Relaxed structures from a DFT study of CH3 adsorbed on Al/Sc-terminated Al3Sc(111)

They can include metastable forms and reference structures, such as a clean host or a free molecule. Learned potentials proposed many of the starting structures, and made any amorphous part.

A slab (Al48CH3Sc16), relaxed in rev-vdW-DF2 with the first 32 atoms held:
68
Lattice="11.5808 0 0 -5.7904 10.0292 0 0 0 22.5" pbc="T T F"
Sc 0 0 6
Al 2.895 0 6
Sc 5.79 0 6
Al 8.686 0 6
Al -1.448 2.507 6
Al 1.448 2.507 6
Al 4.343 2.507 6
Al 7.238 2.507 6
Sc -2.895 5.015 6
Al 0 5.015 6
Sc 2.895 5.015 6
Al 5.79 5.015 6
Al -4.343 7.522 6
Al -1.448 7.522 6
Al 1.448 7.522 6
Al 4.343 7.522 6
Al 1.448 0.836 8.364
Al 4.343 0.836 8.364
Al 7.238 0.836 8.364
Al 10.133 0.836 8.364
Sc 0 3.343 8.364
Al 2.895 3.343 8.364
Sc 5.79 3.343 8.364
Al 8.686 3.343 8.364
Al -1.448 5.85 8.364
Al 1.448 5.85 8.364
Al 4.343 5.85 8.364
Al 7.238 5.85 8.364
Sc -2.895 8.358 8.364
Al 0 8.358 8.364
Sc 2.895 8.358 8.364
Al 5.79 8.358 8.364
Sc 2.892 1.679 10.719
Sc 8.67 1.692 10.693
Al -2.882 6.7 10.741
Sc 0.008 6.684 10.731
Al 2.877 6.7 10.736
Al -0.012 1.679 10.79
Al 5.778 1.716 10.767
Al 1.408 4.148 10.768
Al -1.421 4.162 10.763
Al 4.358 4.179 10.762
Al 7.197 4.17 10.773
Sc 5.782 6.706 10.759
Al -4.33 9.199 10.756
Al -1.495 9.168 10.779
Al 1.45 9.193 10.752
Al 4.288 9.174 10.815
Sc 2.886 5.009 13.045
Sc 5.77 0.003 13.052
Al 8.601 0.047 13.135
Sc -2.88 4.996 13.055
Al -4.184 7.51 13.088
Sc 5.762 9.96 13.131
Al -1.432 2.497 13.231
Al 4.351 2.528 13.244
Al -0.003 4.964 13.243
Al 5.771 4.994 13.237
Al 1.501 7.547 13.221
Al -2.908 10.002 13.241
Al 1.425 2.498 13.262
Al 7.201 2.528 13.252
Al -1.418 7.511 13.271
Al 4.315 7.498 13.317
C 5.037 8.443 15.066
H 5.522 9.43 15.269
H 5.698 7.7 15.543
H 4.103 8.482 15.652

A slab (Al48CH3Sc16), relaxed in rev-vdW-DF2 with the first 32 atoms held:
68
Lattice="11.5808 0 0 -5.7904 10.0292 0 0 0 22.5" pbc="T T F"
Sc 0 0 6
Al 2.895 0 6
Sc 5.79 0 6
Al 8.686 0 6
Al -1.448 2.507 6
Al 1.448 2.507 6
Al 4.343 2.507 6
Al 7.238 2.507 6
Sc -2.895 5.015 6
Al 0 5.015 6
Sc 2.895 5.015 6
Al 5.79 5.015 6
Al -4.343 7.522 6
Al -1.448 7.522 6
Al 1.448 7.522 6
Al 4.343 7.522 6
Al 1.448 0.836 8.364
Al 4.343 0.836 8.364
Al 7.238 0.836 8.364
Al 10.133 0.836 8.364
Sc 0 3.343 8.364
Al 2.895 3.343 8.364
Sc 5.79 3.343 8.364
Al 8.686 3.343 8.364
Al -1.448 5.85 8.364
Al 1.448 5.85 8.364
Al 4.343 5.85 8.364
Al 7.238 5.85 8.364
Sc -2.895 8.358 8.364
Al 0 8.358 8.364
Sc 2.895 8.358 8.364
Al 5.79 8.358 8.364
Sc 2.888 1.671 10.719
Sc 8.691 1.666 10.73
Al 7.232 4.161 10.741
Sc -0.025 6.69 10.693
Al 4.322 9.202 10.735
Al 0.007 1.72 10.769
Al 5.789 1.725 10.778
Al -1.42 4.165 10.763
Al 1.435 4.186 10.79
Al 4.344 4.165 10.756
Al -2.908 6.727 10.773
Al 2.885 6.743 10.817
Sc 5.769 6.684 10.76
Al -4.335 9.181 10.762
Al -1.492 9.182 10.767
Al 1.448 9.192 10.752
Sc 0 0.01 13.045
Sc 5.778 0.017 13.052
Al 5.881 4.883 13.087
Sc -2.872 5.011 13.055
Sc 2.941 5.073 13.133
Al 1.364 7.572 13.135
Al -1.406 2.535 13.243
Al 4.36 2.532 13.241
Al 0.016 5.007 13.23
Al -4.335 7.549 13.238
Al -2.909 10.013 13.244
Al 2.9 9.971 13.221
Al 1.444 2.531 13.262
Al 7.263 2.487 13.271
Al -1.484 7.543 13.252
Al 4.35 7.558 13.318
C 3.89 6.461 15.066
H 3.281 5.546 15.272
H 4.865 6.265 15.545
H 3.387 7.251 15.649
